Relaxed point defects in LuScO3 (P63cm)

Each is one defect in a periodic cell, named by the atoms that it adds and removes. Nearby atoms may have rearranged, and its site needn't be the most stable one. Unless it was free, the lattice is the bulk crystal's, which may come from another functional.

One Lu vacancy (Lu17O54Sc18, charge -3), loosely relaxed in r2SCAN:
89
Lattice="9.1236 5.2675 0 0 10.535 0 0 0 12.0857" pbc="T T T"
Lu 2.996 1.782 0.472
Lu 6.085 3.516 0.464
Lu 0.002 6.974 0.467
Lu 6.129 7.047 0.469
Lu 3.039 8.78 0.461
O 4.921 5.289 1.236
O 5.124 12.158 1.236
O 8.203 14.163 1.237
O 2.374 3.684 1.329
O 8.083 6.645 1.327
O 2.131 6.892 1.285
O 5.133 8.938 1.284
O 1.86 10.511 1.284
O 7.79 10.756 1.331
O 6.081 3.512 3.011
O 0.034 7.037 3.083
O 6.053 7.048 3.083
O 3.042 8.78 3.064
O 3.035 12.256 3.081
O -0.001 3.513 3.214
Sc 2.011 3.515 3.248
Sc 8.119 7.038 3.246
Sc 8.117 10.523 3.249
Sc 5.063 5.276 3.264
Sc 2.036 7.031 3.315
Sc 5.061 8.786 3.315
Sc 2.028 10.528 3.314
Sc 5.067 12.284 3.265
Sc 8.118 14.052 3.265
O 3.043 5.285 3.672
O 0.014 10.525 3.672
O 6.065 10.529 3.672
O 1.98 3.362 5.332
O 5.247 5.266 5.308
O 8.002 7.142 5.33
O 1.946 7.193 5.346
O 4.964 8.628 5.348
O 2.213 10.525 5.345
O 8.265 10.573 5.332
O 4.982 12.45 5.309
O 8.016 13.895 5.309
Lu 3.041 5.265 6.029
Lu 9.119 5.273 6.027
Lu 6.089 10.54 6.027
Lu 9.122 8.78 6.436
Lu 3.042 1.76 6.509
Lu 6.082 3.514 6.491
Lu 6.085 7.023 6.507
Lu 3.04 8.782 6.543
Lu 9.121 12.293 6.508
O 0.923 1.62 7.26
O 3.985 3.667 7.266
O 1.178 5.26 7.26
O 7.262 5.255 7.265
O 3.96 6.87 7.29
O 0.927 8.943 7.289
O 7.022 8.93 7.259
O 4.239 10.533 7.288
O 6.999 12.157 7.267
O 6.083 3.516 9.012
O 6.076 7.02 8.98
O 3.043 8.783 9.039
O 3.053 12.294 8.98
O 9.12 12.305 8.98
O 0.001 3.517 9.064
Sc 1.008 1.755 9.337
Sc 4.064 3.499 9.314
Sc 1.02 5.268 9.34
Sc 7.079 5.271 9.312
Sc 4.061 7.02 9.346
Sc 1.006 8.778 9.345
Sc 7.096 8.789 9.336
Sc 4.055 10.547 9.345
Sc 7.105 12.309 9.314
O 3.078 5.244 9.615
O 9.083 5.255 9.615
O 6.088 10.583 9.615
O 1.269 1.678 11.261
O 4.169 3.342 11.317
O 6.891 5.257 11.313
O 0.952 5.526 11.263
O 6.898 8.601 11.261
O 7.189 12.479 11.316
O 4.109 7.17 11.355
O 1.111 8.667 11.353
O 3.906 10.509 11.354
Lu 0.009 0.047 12.08
Lu 2.996 5.26 12.075
Lu 6.116 10.509 12.076

One Lu vacancy (Lu17O54Sc18, charge -2, atomic moments summing to 0.9 μB), loosely relaxed in r2SCAN:
89
Lattice="9.1236 5.2675 0 0 10.535 0 0 0 12.0857" pbc="T T T"
Lu 3.006 1.773 0.472
Lu 6.087 3.52 0.46
Lu 0.007 6.992 0.463
Lu 6.123 7.051 0.47
Lu 3.044 8.779 0.462
O 4.922 5.287 1.236
O 5.134 12.152 1.235
O 8.201 14.166 1.236
O 2.368 3.676 1.318
O 8.09 6.651 1.317
O 2.131 6.891 1.28
O 5.13 8.943 1.283
O 1.862 10.512 1.279
O 7.775 10.759 1.32
O 6.082 3.511 3.009
O 0.03 7.034 3.075
O 6.056 7.048 3.075
O 3.038 8.78 3.064
O 3.039 12.257 3.074
Sc 2.016 3.515 3.246
Sc 8.118 7.036 3.242
O 9.119 8.79 3.201
Sc 5.063 5.275 3.27
Sc 2.035 7.03 3.315
Sc 5.06 8.787 3.316
Sc 2.029 10.529 3.316
Sc 8.115 10.529 3.265
Sc 5.067 12.287 3.278
Sc 8.119 14.051 3.271
O 3.043 5.282 3.668
O 0.013 10.526 3.667
O 6.068 10.531 3.672
O 1.973 3.359 5.326
O 5.249 5.268 5.31
O 8.008 7.147 5.324
O 1.945 7.187 5.345
O 4.967 8.626 5.347
O 2.21 10.528 5.347
O 8.269 10.571 5.331
O 4.981 12.452 5.313
O 8.019 13.895 5.312
Lu 3.041 5.266 6.026
Lu 9.119 5.27 6.025
Lu 6.085 10.541 6.03
Lu -0.001 3.515 6.438
Lu 3.042 1.761 6.51
Lu 6.083 3.516 6.493
Lu 6.083 7.025 6.511
Lu 3.04 8.78 6.539
Lu 9.123 12.295 6.513
O 0.917 1.625 7.265
O 3.981 3.668 7.265
O 1.178 5.255 7.263
O 7.265 5.26 7.264
O 3.958 6.868 7.29
O 0.927 8.945 7.286
O 7.027 8.931 7.258
O 4.236 10.533 7.286
O 7 12.157 7.267
O 3.049 1.76 8.978
O 6.083 3.519 9.016
O 6.075 7.022 8.98
O 3.042 8.783 9.04
O 9.122 12.305 8.983
O 0.001 3.517 9.089
Sc 1.007 1.756 9.337
Sc 4.063 3.501 9.312
Sc 1.017 5.266 9.335
Sc 7.079 5.274 9.311
Sc 4.062 7.021 9.344
Sc 1.006 8.78 9.34
Sc 7.097 8.789 9.334
Sc 4.053 10.548 9.337
Sc 7.104 12.309 9.312
O 3.072 5.245 9.624
O 9.085 5.256 9.617
O 6.086 10.582 9.615
O 1.283 1.668 11.269
O 4.171 3.333 11.322
O 6.896 5.258 11.32
O 0.951 5.519 11.279
O 6.899 8.604 11.267
O 7.189 12.467 11.323
O 4.11 7.164 11.359
O 1.112 8.663 11.355
O 3.907 10.51 11.354
Lu 0.009 0.037 12.076
Lu 3.005 5.259 12.083
Lu 6.097 10.502 12.057

One Sc vacancy (Lu18O54Sc17, charge -3), loosely relaxed in r2SCAN:
89
Lattice="9.1236 5.2675 0 0 10.535 0 0 0 12.0857" pbc="T T T"
Lu 0.054 10.539 0.023
Lu 6.078 3.515 0.47
Lu 6.076 7.023 0.471
Lu 9.118 8.782 0.481
Lu 9.116 12.292 0.48
Lu 3.037 8.803 0.597
Lu 3.037 12.271 0.597
O 1.88 10.536 1.104
O 2.071 3.713 1.215
O 4.881 5.268 1.236
O 2.068 6.825 1.213
O 8.181 6.882 1.218
O 5.225 8.946 1.23
O 7.931 10.535 1.23
O 5.224 12.125 1.227
O 8.182 14.192 1.219
O 3.165 1.969 2.904
O 3.166 8.567 2.904
O 6.079 3.52 2.999
O 6.081 7.016 3
O 9.112 8.793 2.986
O 9.113 12.276 2.986
Sc 2.032 3.495 3.282
Sc 5.071 5.269 3.283
Sc 2.033 7.041 3.28
Sc 8.122 7.005 3.288
Sc 5.052 8.78 3.284
Sc 8.111 10.536 3.283
Sc 5.053 12.29 3.283
Sc 8.122 14.066 3.288
O 3.049 5.266 3.642
O 8.878 5.268 3.702
O 6.102 10.534 3.657
O 1.929 3.374 5.331
O 5.252 5.269 5.318
O 1.932 7.162 5.329
O 8.006 7.251 5.328
O 4.99 8.626 5.338
O 8.299 10.535 5.32
O 4.989 12.447 5.335
O 8.006 13.823 5.329
O 2.175 10.535 5.478
Lu 0.041 10.539 5.93
Lu 3.046 5.268 6.024
Lu 6.085 10.539 6.014
Lu 0 3.513 6.514
Lu 6.087 3.513 6.51
Lu 0 7.025 6.51
Lu 6.089 7.024 6.509
Lu 3.011 8.825 6.464
Lu 3.008 12.247 6.457
O 0.889 1.633 7.305
O 3.974 3.675 7.299
O 1.199 5.27 7.293
O 7.277 5.269 7.281
O 3.975 6.86 7.3
O 0.889 8.905 7.303
O 7.005 8.941 7.296
O 4.274 10.539 7.312
O 7.006 12.132 7.297
O 6.088 7.028 9.044
O 6.088 14.047 9.045
O 3.038 8.788 9.053
O 9.118 8.794 9.052
O 3.037 12.287 9.053
O 9.117 12.281 9.051
Sc 1.015 1.764 9.34
Sc 4.054 3.502 9.334
Sc 1.01 5.27 9.33
Sc 7.108 5.268 9.325
Sc 4.054 7.034 9.335
Sc 1.015 8.774 9.339
Sc 7.1 8.781 9.328
Sc 7.099 12.29 9.328
Sc 4.051 10.537 9.35
O 3.039 5.27 9.677
O 0.013 10.538 9.689
O 6.097 10.537 9.672
O 1.098 1.963 11.346
O 0.805 5.269 11.331
O 6.878 5.269 11.332
O 1.098 8.576 11.344
O 7.189 8.609 11.336
O 7.188 12.461 11.337
O 4.151 3.355 11.354
O 4.15 7.183 11.355
O 3.926 10.535 11.36
Lu 3.032 5.269 12.061
Lu 6.084 10.533 12.058

One Sc vacancy (Lu18O54Sc17, charge -2, atomic moments summing to 0.9 μB), relaxed in r2SCAN:
89
Lattice="9.1236 5.2675 0 0 10.535 0 0 0 12.0857" pbc="T T T"
Lu 0.011 10.536 0.004
Lu 6.087 7.026 0.474
Lu 9.12 8.779 0.474
Lu 9.119 12.294 0.473
Lu 6.086 14.048 0.473
Lu 3.05 1.764 0.594
Lu 3.051 8.773 0.592
O 1.873 10.534 1.125
O 2.074 3.707 1.212
O 4.888 5.268 1.23
O 2.072 6.83 1.211
O 8.192 6.874 1.218
O 5.219 8.944 1.224
O 7.933 10.536 1.223
O 5.217 12.128 1.223
O 8.192 14.198 1.22
O 3.147 1.938 2.894
O 3.151 8.594 2.893
O 6.081 3.517 2.997
O 6.082 7.017 2.996
O 9.115 8.792 2.983
O 9.115 12.278 2.982
Sc 2.033 3.488 3.281
Sc 5.069 5.268 3.281
Sc 2.034 7.047 3.28
Sc 8.125 7.005 3.287
Sc 5.048 8.781 3.282
Sc 8.11 10.535 3.28
Sc 5.046 12.29 3.281
Sc 8.125 14.066 3.288
O 3.043 5.266 3.639
O 8.906 5.268 3.706
O 6.098 10.536 3.653
O 1.937 3.365 5.333
O 5.25 5.269 5.319
O 1.937 7.171 5.33
O 8.006 7.238 5.33
O 4.979 8.626 5.335
O 8.298 10.537 5.32
O 4.979 12.446 5.333
O 8.007 13.834 5.331
O 2.184 10.535 5.463
Lu 0.009 10.537 5.943
Lu 3.042 5.27 6.018
Lu 6.078 10.537 6.013
Lu 0 7.027 6.505
Lu 6.086 7.029 6.506
Lu 3.036 8.784 6.494
Lu 9.122 8.778 6.505
Lu 3.037 12.287 6.494
Lu 6.086 14.043 6.505
O 0.913 1.614 7.296
O 3.972 3.676 7.3
O 1.194 5.27 7.29
O 7.272 5.269 7.277
O 3.971 6.862 7.302
O 0.915 8.925 7.295
O 7.004 8.945 7.295
O 4.245 10.537 7.311
O 7.004 12.128 7.296
O 0 3.516 9.043
O 6.086 3.515 9.046
O 0 7.026 9.046
O 6.086 7.027 9.044
O 3.039 1.758 9.051
O 3.04 8.782 9.053
Sc 1.015 1.76 9.341
Sc 4.057 3.507 9.342
Sc 1.013 5.27 9.326
Sc 7.103 5.269 9.318
Sc 4.057 7.03 9.344
Sc 1.016 8.777 9.34
Sc 7.097 8.781 9.326
Sc 7.097 12.292 9.327
Sc 4.044 10.536 9.356
O 0.005 0.003 9.688
O 3.042 5.27 9.683
O 6.079 10.538 9.678
O 0.804 5.268 11.328
O 6.901 5.269 11.338
O 7.193 8.612 11.334
O 7.192 12.46 11.336
O 1.109 1.925 11.356
O 4.148 3.349 11.363
O 4.149 7.188 11.365
O 1.108 8.614 11.355
O 3.882 10.536 11.377
Lu 3.03 5.268 12.068
Lu 6.083 10.536 12.062

One interstitial O atom (Lu18O55Sc18, charge -2), loosely relaxed in r2SCAN:
91
Lattice="9.1236 5.2675 0 0 10.535 0 0 0 12.0857" pbc="T T T"
Lu 9.122 5.282 0.023
Lu 6.063 10.544 0.015
Lu 3.013 1.788 0.514
Lu 6.057 3.518 0.54
Lu 6.06 7.047 0.541
Lu 3.019 8.78 0.516
Lu 9.098 8.788 0.467
Lu 9.1 12.303 0.464
O 2.062 3.75 1.194
O 2.061 6.819 1.198
O 8.184 6.884 1.242
O 7.958 10.549 1.228
O 8.187 14.208 1.24
O 4.855 5.282 1.253
O 5.146 8.963 1.261
O 1.856 10.549 1.257
O 5.142 12.134 1.253
O 2.944 1.929 2.857
O 2.948 8.639 2.857
O 0.003 3.488 2.989
O 6.078 3.534 2.99
O 6.08 7.024 2.994
O 0.003 7.072 2.989
Sc 2.009 3.572 3.257
Sc 5.089 5.282 3.312
Sc 2.014 6.997 3.263
Sc 8.093 7.027 3.304
Sc 4.989 8.937 3.341
Sc 8.222 10.546 3.297
Sc 2.171 10.552 3.345
Sc 4.989 12.157 3.332
Sc 8.09 14.071 3.302
O 9.085 5.279 3.647
O 6.346 10.549 3.641
O 3.065 5.282 3.66
O 4.029 10.551 3.962
O 1.936 3.371 5.312
O 1.938 7.194 5.318
O 8.01 7.2 5.349
O 8.375 10.549 5.348
O 8.009 13.896 5.347
O 5.261 5.28 5.358
O 5.028 8.539 5.365
O 2.024 10.545 5.434
O 5.035 12.559 5.356
Lu 3.051 5.281 6.027
Lu 9.075 5.283 6.031
Lu 6.072 10.546 5.962
Lu 0.001 3.522 6.522
Lu 0.001 7.038 6.523
Lu 3.034 8.812 6.484
Lu 3.037 12.286 6.452
Lu 6.08 3.525 6.558
Lu 6.083 7.037 6.554
O 0.927 1.64 7.318
O 3.938 3.67 7.312
O 1.206 5.28 7.3
O 3.942 6.884 7.315
O 0.916 8.923 7.318
O 7.012 8.973 7.304
O 4.228 10.559 7.267
O 7.009 12.123 7.301
O 7.264 5.282 7.352
O 3.036 1.761 9.088
O 6.071 3.517 9.068
O 6.072 7.048 9.068
O 3.036 8.805 9.061
O 9.117 8.796 9.068
O 9.116 12.302 9.07
Sc 1.008 1.767 9.342
Sc 4.045 3.512 9.347
Sc 1.009 5.282 9.332
Sc 1.006 8.792 9.343
Sc 7.09 8.798 9.344
Sc 4.046 10.55 9.342
Sc 7.092 12.299 9.343
Sc 7.077 5.28 9.382
Sc 4.046 7.051 9.35
O 3.042 5.283 9.684
O 9.111 5.281 9.702
O 6.071 10.552 9.691
O 0.793 5.278 11.324
O 1.092 1.926 11.367
O 4.141 3.364 11.37
O 6.889 5.28 11.393
O 4.141 7.206 11.37
O 1.096 8.637 11.366
O 7.159 8.628 11.363
O 3.861 10.549 11.361
O 7.156 12.467 11.365
Lu 3.032 5.286 12.052

One interstitial O atom (Lu18O55Sc18, charge -1, atomic moments summing to 0.9 μB), loosely relaxed in r2SCAN:
91
Lattice="9.1236 5.2675 0 0 10.535 0 0 0 12.0857" pbc="T T T"
Lu 9.114 5.281 0.004
Lu 6.052 10.55 0.022
Lu 3.013 1.796 0.494
Lu 6.057 3.514 0.539
Lu 6.057 7.049 0.539
Lu 3.013 8.775 0.496
Lu 9.094 8.794 0.459
Lu 9.096 12.3 0.458
O 2.059 3.74 1.204
O 2.059 6.827 1.203
O 8.188 6.883 1.248
O 7.94 10.548 1.23
O 1.85 10.551 1.232
O 8.19 14.212 1.247
O 4.862 5.281 1.257
O 5.126 8.964 1.281
O 5.125 12.135 1.279
O 2.931 1.895 2.865
O 2.932 8.67 2.866
O 6.067 3.515 3.001
O 6.066 7.043 3.002
O 9.103 8.773 3.003
O 9.103 12.321 3.003
Sc 1.991 3.571 3.263
Sc 5.085 5.28 3.313
Sc 1.992 6.994 3.263
Sc 8.086 7.031 3.302
Sc 8.146 10.547 3.286
Sc 2.106 10.551 3.256
Sc 8.088 14.066 3.302
Sc 4.953 8.885 3.359
Sc 4.952 12.214 3.357
O 3.06 5.281 3.649
O 6.219 10.548 3.631
O 0.005 0.013 3.653
O 3.969 10.549 4.207
O 1.949 3.368 5.312
O 1.951 7.197 5.31
O 8.025 7.182 5.342
O 8.334 10.548 5.328
O 8.027 13.911 5.342
O 5.27 5.281 5.352
O 5.041 8.505 5.365
O 2.144 10.549 5.369
O 5.043 12.592 5.363
Lu 3.053 5.283 6.021
Lu 9.094 5.28 6.045
Lu 6.058 10.548 5.983
Lu 3.074 1.802 6.515
Lu 0 3.525 6.51
Lu 0.003 7.034 6.51
Lu 3.074 8.766 6.516
Lu 6.104 3.535 6.556
Lu 6.102 7.026 6.558
O 0.954 1.615 7.287
O 3.959 3.695 7.319
O 1.199 5.28 7.285
O 7.314 5.281 7.335
O 3.956 6.869 7.321
O 0.955 8.945 7.286
O 7.013 8.967 7.301
O 4.229 10.552 7.274
O 7.014 12.129 7.301
O 0.002 3.517 9.045
O 0.002 7.046 9.046
O 3.051 1.772 9.053
O 6.086 3.525 9.058
O 6.085 7.038 9.06
O 3.052 8.794 9.054
Sc 1.018 1.765 9.331
Sc 1.014 5.28 9.321
Sc 1.019 8.795 9.331
Sc 7.097 8.797 9.341
Sc 4.055 10.55 9.344
Sc 7.097 12.299 9.341
Sc 4.06 3.524 9.355
Sc 7.09 5.28 9.38
Sc 4.059 7.04 9.357
O 3.041 5.283 9.692
O 9.122 5.282 9.693
O 6.076 10.55 9.693
O 0.786 5.279 11.317
O 1.09 1.931 11.352
O 4.142 3.362 11.374
O 6.897 5.282 11.389
O 4.142 7.205 11.376
O 1.09 8.632 11.352
O 7.15 8.63 11.368
O 3.857 10.551 11.36
O 7.152 12.468 11.369
Lu 3.027 5.283 12.058

One interstitial Lu atom (Lu19O54Sc18, charge +3), loosely relaxed in r2SCAN:
91
Lattice="9.1236 5.2675 0 0 10.535 0 0 0 12.0857" pbc="T T T"
Lu 3.077 5.266 0.023
Lu 9.084 5.266 0.023
Lu 0.005 3.502 0.527
Lu 6.113 3.544 0.523
Lu 0.004 7.03 0.529
Lu 6.112 6.989 0.522
O 2.186 3.531 1.179
O 2.185 7.004 1.178
O 1.976 10.534 1.188
O 4.911 5.266 1.308
O 8.214 6.865 1.308
O 5.146 8.868 1.275
O 7.943 10.533 1.265
O 5.141 12.198 1.277
O 8.215 14.202 1.31
Lu 4.015 10.53 1.719
O 0.047 3.538 2.994
O 0.048 6.99 2.994
O 6.129 3.557 3.062
O 6.129 6.973 3.062
Sc 2.079 3.48 3.231
Sc 2.08 7.055 3.231
O 3.129 8.919 3.231
O 3.126 12.149 3.232
Sc 5.085 5.266 3.343
Sc 8.129 7.051 3.343
Sc 8.112 10.533 3.303
Sc 8.129 14.015 3.344
Sc 1.859 10.535 3.421
Sc 5.155 8.64 3.486
O 5.959 10.532 3.527
Sc 5.154 12.427 3.482
O 3.034 5.266 3.584
O 9.029 5.265 3.701
O 1.914 3.375 5.256
O 1.915 7.159 5.255
O 2.102 10.533 5.346
O 8.198 10.534 5.32
O 5.201 5.267 5.387
O 8.01 7.184 5.37
O 5.043 8.633 5.421
O 5.043 12.434 5.419
O 8.01 13.882 5.372
Lu 2.999 5.267 6.024
Lu 9.07 5.266 6.102
Lu 6.088 10.534 6.147
Lu 3.003 1.77 6.334
Lu 3.002 8.762 6.337
Lu 9.117 8.794 6.525
Lu 9.115 12.274 6.525
Lu 6.084 3.525 6.593
Lu 6.085 7.007 6.592
O 1.005 1.63 7.289
O 3.888 3.585 7.287
O 1.17 5.268 7.282
O 7.272 5.266 7.337
O 3.888 6.947 7.287
O 1.004 8.904 7.288
O 7.011 8.931 7.323
O 7.009 12.138 7.324
O 4.09 10.535 7.359
O 6.066 3.526 9.021
O 6.067 7.01 9.021
O 9.114 8.78 9.03
O 9.112 12.292 9.028
Sc 0.956 1.749 9.289
Sc 4.046 3.553 9.284
Sc 4.047 6.98 9.284
Sc 7.106 8.748 9.334
Sc 0.954 8.784 9.288
Sc 4.073 10.534 9.345
Sc 7.104 12.321 9.335
Sc 0.985 5.268 9.353
Sc 7.071 5.267 9.383
O 3.026 1.76 9.544
O 3.024 8.776 9.543
O 9.098 5.268 9.648
O 3.007 5.268 9.654
O 6.102 10.535 9.663
O 0.917 1.925 11.323
O 4.265 3.514 11.316
O 4.264 7.021 11.316
O 0.914 8.608 11.322
O 0.856 5.267 11.405
O 6.95 5.265 11.407
O 7.207 8.616 11.375
O 7.205 12.452 11.377
O 4.032 10.535 11.522
Lu 2.949 1.952 11.916
Lu 2.947 8.584 11.916
Lu 6.306 10.533 11.941

One interstitial Lu atom (Lu19O54Sc18, charge +2, atomic moments summing to 0.6 μB), relaxed in r2SCAN:
91
Lattice="9.1236 5.2675 0 0 10.535 0 0 0 12.0857" pbc="T T T"
Lu 3.079 5.264 0.035
Lu 9.082 5.273 0.027
Lu 6.11 3.541 0.535
Lu 0.01 7.041 0.531
Lu 6.113 6.995 0.541
Lu 9.12 8.787 0.538
O 2.182 3.525 1.169
O 2.196 7.007 1.168
O 1.973 10.555 1.173
O 7.931 10.564 1.249
O 4.909 5.272 1.298
O 8.215 6.872 1.289
O 5.131 8.875 1.271
O 5.173 12.173 1.273
O 8.216 14.205 1.304
Lu 3.99 10.535 1.764
O 0.007 3.611 2.964
O 6.121 3.576 3.041
O 0.073 7.001 2.982
O 6.157 6.97 3.054
Sc 2.035 3.382 3.235
Sc 2.104 7.061 3.229
O 3.131 8.938 3.239
O 3.233 12.132 3.247
Sc 5.078 5.277 3.34
Sc 8.215 7.055 3.339
Sc 8.109 10.559 3.296
Sc 1.778 10.635 3.401
Sc 8.115 13.988 3.351
Sc 5.164 8.617 3.476
O 5.972 10.51 3.546
Sc 5.203 12.423 3.489
O 3.03 5.249 3.581
O 8.965 5.199 3.74
O 1.912 3.388 5.278
O 1.905 7.146 5.258
O 2.079 10.541 5.341
O 8.208 10.537 5.33
O 5.206 5.259 5.393
O 8.013 7.185 5.382
O 5.05 8.625 5.421
O 5.06 12.43 5.433
O 7.988 13.847 5.387
Lu 2.999 5.263 6.003
Lu 9.063 5.257 6.093
Lu 6.093 10.526 6.134
Lu 3.001 1.763 6.31
Lu 2.998 8.767 6.292
Lu 9.12 8.789 6.52
Lu 9.116 12.267 6.531
Lu 6.081 3.516 6.602
Lu 6.087 7.005 6.582
O 1.008 1.623 7.29
O 3.885 3.578 7.29
O 1.176 5.265 7.29
O 7.27 5.261 7.343
O 3.883 6.954 7.284
O 1.012 8.902 7.288
O 7.009 8.931 7.328
O 7.008 12.122 7.337
O 4.084 10.528 7.352
O 6.064 3.524 9.025
O 6.067 7.009 9.02
O 9.11 8.78 9.034
O 9.116 12.293 9.036
Sc 0.956 1.748 9.285
Sc 4.043 3.547 9.285
Sc 4.045 6.981 9.277
Sc 0.964 8.787 9.288
Sc 7.1 8.75 9.338
Sc 4.069 10.535 9.341
Sc 7.104 12.32 9.337
Sc 0.988 5.266 9.352
Sc 7.069 5.266 9.387
O 3.022 1.759 9.545
O 3.031 8.776 9.546
O 9.098 5.267 9.647
O 3.009 5.265 9.657
O 6.096 10.538 9.664
O 0.911 1.937 11.317
O 4.262 3.502 11.319
O 4.267 7.023 11.311
O 0.928 8.617 11.323
O 0.858 5.274 11.402
O 6.944 5.266 11.407
O 7.196 8.625 11.378
O 7.208 12.464 11.37
O 4.027 10.539 11.516
Lu 2.939 1.94 11.922
Lu 2.966 8.592 11.924
Lu 6.287 10.55 11.948

One interstitial Sc atom (Lu18O54Sc19, charge +3), loosely relaxed in r2SCAN:
91
Lattice="9.1236 5.2675 0 0 10.535 0 0 0 12.0857" pbc="T T T"
Lu 3.071 5.266 0.014
Lu 9.066 5.267 0.018
Lu 6.096 3.532 0.52
Lu 6.097 7.002 0.519
Lu 9.118 8.776 0.518
Lu 9.119 12.294 0.517
O 2.178 3.537 1.164
O 2.179 7 1.164
O 2.024 10.539 1.163
O 4.902 5.267 1.293
O 8.204 6.868 1.295
O 5.088 8.953 1.262
O 7.931 10.535 1.265
O 5.087 12.114 1.265
O 8.206 14.201 1.296
Sc 3.967 10.533 1.637
O 0.054 3.531 2.984
O 6.108 3.532 3.02
O 0.056 7 2.985
O 6.107 7 3.02
Sc 2.088 3.468 3.214
Sc 2.089 7.07 3.214
O 3.133 8.948 3.169
O 3.132 12.126 3.177
Sc 5.082 5.267 3.324
Sc 8.118 7.055 3.328
Sc 8.132 10.535 3.304
Sc 8.12 14.016 3.329
Sc 1.875 10.537 3.397
Sc 5.145 12.386 3.45
Sc 5.144 8.683 3.453
O 3.031 5.268 3.568
O 6.008 10.532 3.559
O 9.03 5.267 3.673
O 1.923 3.369 5.24
O 1.925 7.17 5.239
O 2.108 10.534 5.33
O 8.22 10.536 5.322
O 5.206 5.267 5.364
O 8.006 7.184 5.354
O 5.028 8.636 5.396
O 5.031 12.433 5.394
O 8.006 13.885 5.355
Lu 3.003 5.269 6.01
Lu 9.069 5.268 6.085
Lu 6.093 10.536 6.127
Lu 3.004 1.768 6.333
Lu 3.003 8.767 6.342
Lu 9.117 8.793 6.51
Lu 9.119 12.278 6.511
Lu 6.08 3.524 6.573
Lu 6.081 7.011 6.573
O 0.999 1.628 7.28
O 3.889 3.589 7.278
O 1.176 5.269 7.273
O 7.267 5.268 7.326
O 3.89 6.944 7.28
O 0.998 8.91 7.281
O 7.009 8.931 7.312
O 4.094 10.537 7.349
O 7.009 12.14 7.313
O 6.063 3.524 9.012
O 6.064 7.013 9.012
O 9.108 8.783 9.024
O 9.107 12.29 9.026
Sc 0.946 1.749 9.281
Sc 4.044 3.551 9.277
Sc 0.985 5.268 9.343
Sc 4.045 6.981 9.277
Sc 0.946 8.786 9.281
Sc 7.098 8.752 9.328
Sc 4.064 10.535 9.337
Sc 7.097 12.318 9.329
Sc 7.062 5.267 9.375
O 3.015 1.765 9.536
O 3.016 8.771 9.531
O 9.085 5.269 9.647
O 3.009 5.268 9.656
O 6.094 10.536 9.66
O 0.906 1.922 11.318
O 4.26 3.501 11.314
O 4.26 7.034 11.313
O 0.906 8.616 11.318
O 0.847 5.268 11.393
O 6.932 5.265 11.41
O 7.184 8.617 11.377
O 7.183 12.453 11.378
O 4.016 10.534 11.494
Lu 2.942 1.933 11.92
Lu 2.944 8.6 11.919
Lu 6.275 10.534 11.952

One interstitial Sc atom (Lu18O54Sc19, charge +2, atomic moments summing to 0.6 μB), relaxed in r2SCAN:
91
Lattice="9.1236 5.2675 0 0 10.535 0 0 0 12.0857" pbc="T T T"
Lu 3.074 5.267 0.021
Lu 9.069 5.274 0.013
Lu 6.099 3.534 0.53
Lu 0.003 7.039 0.522
Lu 6.1 7.009 0.538
Lu 9.113 8.79 0.529
O 2.021 10.553 1.145
O 2.177 3.533 1.158
O 2.189 7.003 1.156
O 4.903 5.274 1.284
O 8.206 6.873 1.277
O 5.08 8.962 1.264
O 7.925 10.565 1.251
O 5.11 12.103 1.259
O 8.209 14.206 1.293
Sc 3.942 10.542 1.709
O 0.018 3.598 2.955
O 6.1 3.552 3.006
O 0.08 7.012 2.972
O 6.135 6.999 3.016
Sc 2.047 3.372 3.218
Sc 2.114 7.069 3.213
O 3.132 8.969 3.165
O 3.229 12.082 3.169
Sc 5.075 5.279 3.322
Sc 8.2 7.055 3.323
Sc 8.135 10.558 3.297
Sc 8.104 13.988 3.338
Sc 5.151 8.665 3.441
Sc 1.795 10.611 3.378
Sc 5.188 12.381 3.449
O 3.027 5.247 3.564
O 6.026 10.513 3.579
O 8.965 5.202 3.713
O 1.915 7.159 5.242
O 1.919 3.375 5.261
O 2.084 10.538 5.325
O 8.231 10.538 5.329
O 5.208 5.261 5.372
O 8.009 7.186 5.365
O 5.031 8.627 5.395
O 5.041 12.432 5.402
O 7.986 13.85 5.371
Lu 3.001 5.262 5.987
Lu 9.059 5.258 6.075
Lu 6.094 10.529 6.102
Lu 3.001 1.758 6.316
Lu 2.999 8.772 6.305
Lu 9.119 8.788 6.513
Lu 9.115 12.27 6.522
Lu 6.076 3.514 6.581
Lu 6.083 7.01 6.568
O 0.999 1.619 7.283
O 3.886 3.582 7.281
O 1.182 5.267 7.28
O 7.264 5.262 7.33
O 3.884 6.949 7.277
O 1.002 8.907 7.281
O 7.003 8.933 7.314
O 4.089 10.53 7.341
O 7.002 12.124 7.322
O 6.06 3.523 9.017
O 6.064 7.014 9.014
O 9.104 8.784 9.027
O 9.109 12.292 9.028
Sc 0.948 1.75 9.281
Sc 4.039 3.548 9.278
Sc 0.987 5.267 9.343
Sc 4.042 6.986 9.274
Sc 0.955 8.788 9.283
Sc 7.092 8.757 9.332
Sc 4.063 10.537 9.336
Sc 7.096 12.316 9.332
Sc 7.06 5.267 9.377
O 3.013 1.764 9.527
O 3.021 8.776 9.528
O 9.086 5.268 9.646
O 3.01 5.268 9.659
O 6.089 10.54 9.662
O 0.906 1.934 11.314
O 4.261 3.496 11.315
O 4.266 7.039 11.31
O 0.921 8.623 11.319
O 0.849 5.274 11.392
O 6.929 5.269 11.407
O 7.177 8.626 11.379
O 7.187 12.466 11.372
O 4.008 10.542 11.489
Lu 2.937 1.935 11.924
Lu 2.961 8.607 11.929
Lu 6.254 10.549 11.964
